Relaxed surfaces of RuO2 (Pa-3)

Miller indices refer to the conventional cell with roughly a = 4.8 Å. A slab's termination, or an adsorbate's site, needn't be the most stable one. Unless it was free, the lattice is the bulk crystal's, which may come from another functional.

A (111) slab with Cl added as an adsorbate (ClO24Ru12), relaxed in RPBE with the first 21 atoms held:
37
Lattice="6.9421 0 0 3.471 6.012 0 0 0 22.072" pbc="T T F"
O 4.442 0.537 6.054
O 1.715 1.897 6.054
O 4.256 3.578 6.054
O 0 0 6.788
Ru 3.471 2.004 6.854
O 6.942 4.008 6.922
Ru 7.02 1.984 7.006
Ru 5.15 4.953 7.006
Ru 8.656 5.088 7.006
O 2.738 0.379 7.96
O 5.245 2.182 7.96
O 2.43 3.451 7.96
O 7.653 1.611 8.797
O 4.511 4.591 8.797
O 8.663 5.822 8.797
O 6.942 4.008 9.64
Ru 0 0 9.786
Ru 3.471 0 9.786
Ru 1.736 3.006 9.786
Ru 5.207 3.006 9.786
O 3.471 2.004 9.931
O 1.749 0.209 10.786
O 5.907 1.422 10.768
O 2.754 4.405 10.766
O 7.989 2.566 11.641
O 5.152 3.837 11.578
O 7.683 5.641 11.591
Ru 5.254 1.069 12.557
O 3.485 2.018 12.609
Ru 3.389 4.042 12.552
Ru 1.761 0.95 12.736
Ru 6.95 4.002 12.686
O 6.941 0.005 12.789
O 6.098 2.474 13.477
O 8.684 4.186 13.483
O 5.991 5.397 13.474
Cl 1.58 1.657 14.954

A (111) slab with OH added as an adsorbate (HO25Ru12), relaxed in RPBE with the first 21 atoms held:
38
Lattice="6.9421 0 0 3.471 6.012 0 0 0 22.072" pbc="T T F"
O 4.442 0.537 6.054
O 1.715 1.897 6.054
O 4.256 3.578 6.054
O 0 0 6.788
Ru 3.471 2.004 6.854
O 6.942 4.008 6.922
Ru 7.02 1.984 7.006
Ru 5.15 4.953 7.006
Ru 8.656 5.088 7.006
O 2.738 0.379 7.96
O 5.245 2.182 7.96
O 2.43 3.451 7.96
O 7.653 1.611 8.797
O 4.511 4.591 8.797
O 8.663 5.822 8.797
O 6.942 4.008 9.64
Ru 0 0 9.786
Ru 3.471 0 9.786
Ru 1.736 3.006 9.786
Ru 5.207 3.006 9.786
O 3.471 2.004 9.931
O 1.747 0.204 10.793
O 5.907 1.424 10.771
O 2.755 4.404 10.769
O 7.982 2.567 11.639
O 5.157 3.833 11.588
O 7.679 5.639 11.592
Ru 5.239 1.069 12.549
O 3.486 2.021 12.604
Ru 3.382 4.044 12.56
Ru 1.747 0.963 12.726
Ru 6.936 4.013 12.684
O 6.93 0.012 12.797
O 6.098 2.471 13.518
O 8.675 4.186 13.487
O 5.976 5.407 13.485
O 1.622 1.676 14.513
H 7.618 1.849 14.698

A (111) slab with C added as an adsorbate (CO24Ru12), relaxed in RPBE with the first 20 atoms held:
37
Lattice="6.9421 0 0 3.471 6.012 0 0 0 22.072" pbc="T T F"
O 4.442 0.537 6.054
O 1.715 1.897 6.054
O 4.256 3.579 6.054
O 0 0 6.788
Ru 3.471 2.004 6.854
O 6.942 4.008 6.922
Ru 7.02 1.984 7.006
Ru 5.15 4.953 7.006
Ru 8.656 5.087 7.006
O 2.738 0.379 7.96
O 5.244 2.182 7.96
O 2.43 3.451 7.96
O 7.653 1.611 8.798
O 4.511 4.591 8.798
O 8.663 5.822 8.798
O 6.942 4.008 9.64
Ru 0 0 9.786
Ru 3.471 0 9.786
Ru 1.736 3.006 9.786
Ru 5.207 3.006 9.786
O 3.478 1.997 9.939
O 2.753 4.419 10.642
O 1.749 0.171 10.779
O 5.912 1.414 10.778
O 8.025 2.565 11.628
O 7.716 5.59 11.6
O 5.183 3.786 11.66
Ru 1.775 0.888 12.577
Ru 5.301 1.017 12.571
O 3.503 1.883 12.711
Ru 6.985 3.972 12.709
O 3.482 6.007 12.799
Ru 3.449 3.93 12.936
O 6.207 2.391 13.521
O 6.017 5.453 13.499
O 8.582 4.074 13.705
C 4.258 3.944 14.406

A (111) slab with C added as an adsorbate (CO24Ru12), relaxed in RPBE with the first 20 atoms held:
37
Lattice="6.9421 0 0 3.471 6.012 0 0 0 22.072" pbc="T T F"
O 4.442 0.537 6.054
O 1.715 1.897 6.054
O 4.256 3.579 6.054
O 0 0 6.788
Ru 3.471 2.004 6.854
O 6.942 4.008 6.922
Ru 7.02 1.984 7.006
Ru 5.15 4.953 7.006
Ru 8.656 5.087 7.006
O 2.738 0.379 7.96
O 5.244 2.182 7.96
O 2.43 3.451 7.96
O 7.653 1.611 8.798
O 4.511 4.591 8.798
O 8.663 5.822 8.798
O 6.942 4.008 9.64
Ru 0 0 9.786
Ru 3.471 0 9.786
Ru 1.736 3.006 9.786
Ru 5.207 3.006 9.786
O 3.458 2.009 10.008
O 5.954 1.401 10.679
O 1.721 0.16 10.84
O 2.777 4.464 10.839
O 7.604 5.603 11.615
O 8.041 2.655 11.658
O 5.151 3.582 11.825
Ru 4.553 1.535 12.02
Ru 1.935 1.025 12.63
Ru 7.007 4.127 12.764
Ru 3.242 4.301 12.752
O 6.93 0.416 13.152
O 3.192 2.384 13.194
C 6.048 1.414 13.319
O 5.977 5.495 13.574
O 8.609 4.438 13.691
O 6.427 2.421 13.992

A (111) slab with CH3 added as an adsorbate (CH3O24Ru12), relaxed in RPBE with the first 20 atoms held:
40
Lattice="6.9421 0 0 3.471 6.012 0 0 0 22.072" pbc="T T F"
O 4.442 0.537 6.054
O 1.715 1.897 6.054
O 4.256 3.579 6.054
O 0 0 6.788
Ru 3.471 2.004 6.854
O 6.942 4.008 6.922
Ru 7.02 1.984 7.006
Ru 5.15 4.953 7.006
Ru 8.656 5.087 7.006
O 2.738 0.379 7.96
O 5.244 2.182 7.96
O 2.43 3.451 7.96
O 7.653 1.611 8.798
O 4.511 4.591 8.798
O 8.663 5.822 8.798
O 6.942 4.008 9.64
Ru 0 0 9.786
Ru 3.471 0 9.786
Ru 1.736 3.006 9.786
Ru 5.207 3.006 9.786
O 3.473 2.003 9.932
O 1.748 0.179 10.78
O 5.897 1.415 10.776
O 2.759 4.401 10.779
O 7.946 2.557 11.603
O 5.193 3.83 11.628
O 7.65 5.613 11.642
Ru 1.71 1.009 12.541
Ru 5.245 1.05 12.564
O 3.442 2.007 12.633
Ru 3.416 4.036 12.563
Ru 6.996 3.924 12.692
O 0.008 0.013 12.789
O 8.716 4.085 13.542
O 6.132 2.416 13.559
O 6.014 5.455 13.719
C 5.895 5.468 15.146
H 1.621 0.146 15.451
H 5.651 4.459 15.514
H 6.842 5.792 15.61

A (111) slab with O2H added as an adsorbate (HO26Ru12), relaxed in RPBE with the first 20 atoms held:
39
Lattice="6.9421 0 0 3.471 6.012 0 0 0 22.072" pbc="T T F"
O 4.442 0.537 6.054
O 1.715 1.897 6.054
O 4.256 3.579 6.054
O 0 0 6.788
Ru 3.471 2.004 6.854
O 6.942 4.008 6.922
Ru 7.02 1.984 7.006
Ru 5.15 4.953 7.006
Ru 8.656 5.087 7.006
O 2.738 0.379 7.96
O 5.244 2.182 7.96
O 2.43 3.451 7.96
O 7.653 1.611 8.798
O 4.511 4.591 8.798
O 8.663 5.822 8.798
O 6.942 4.008 9.64
Ru 0 0 9.786
Ru 3.471 0 9.786
Ru 1.736 3.006 9.786
Ru 5.207 3.006 9.786
O 3.469 2.004 9.928
O 1.748 0.184 10.772
O 5.89 1.406 10.795
O 2.758 4.405 10.77
O 7.978 2.558 11.588
O 5.167 3.825 11.594
O 7.675 5.63 11.638
Ru 3.409 3.991 12.539
Ru 1.734 0.903 12.565
O 3.424 2.005 12.601
Ru 5.219 1.011 12.722
Ru 6.927 3.989 12.679
O 3.464 5.972 12.818
O 6.223 2.464 13.498
O 8.709 4.043 13.542
O 5.928 5.421 13.48
O 4.585 0.721 14.527
H 8.793 5.015 14.806
O 8.63 5.817 15.41
